Relaxed crystal structures

SrNiPdBi2 (P21/m), relaxed in r2SCAN:
{"group": "P2_1/m", "cell": {"a": 4.822, "b": 4.771, "c": 10.377, "beta": 91.15}, "sites": [["Sr", "2e", 0.2434, 0.25, 0.2388], ["Ni", "2e", 0.2521, 0.25, 0.6141], ["Pd", "2e", 0.7887, 0.25, 0.9998], ["Bi", "2e", 0.2738, 0.25, 0.863], ["Bi", "2e", 0.7491, 0.25, 0.5003]]}

Cs2Pd3 (C2/m), relaxed in r2SCAN:
{"group": "C2/m", "cell": {"a": 7.933, "b": 4.58, "c": 11.319, "beta": 91.92}, "sites": [["Cs", "4i", 0.3215, 0, 0.7513], ["Pd", "2a", 0, 0, 0], ["Pd", "4i", 0.3345, 0, 0.0254]]}

Cs2Pd3 (R-3m), relaxed in r2SCAN:
{"group": "R-3m", "cell": {"a": 5.282, "c": 20.915}, "sites": [["Cs", "6c", 0, 0, 0.1056], ["Pd", "9e", 0.5, 0, 0]]}

LaPdCuSi2 (I-4m2), relaxed in r2SCAN:
{"group": "I-4m2", "cell": {"a": 4.225, "c": 9.932}, "sites": [["La", "2a", 0, 0, 0], ["Pd", "2c", 0, 0.5, 0.25], ["Cu", "2d", 0, 0.5, 0.75], ["Si", "4e", 0, 0, 0.3777]]}

LaPd2GeSb (P4/nmm), relaxed in r2SCAN:
{"group": "P4/nmm", "origin": 2, "cell": {"a": 4.5, "c": 10.417}, "sites": [["La", "2c", 0.25, 0.25, 0.2623], ["Pd", "2a", 0.75, 0.25, 0], ["Pd", "2c", 0.25, 0.25, 0.6085], ["Ge", "2b", 0.75, 0.25, 0.5], ["Sb", "2c", 0.25, 0.25, 0.8608]]}
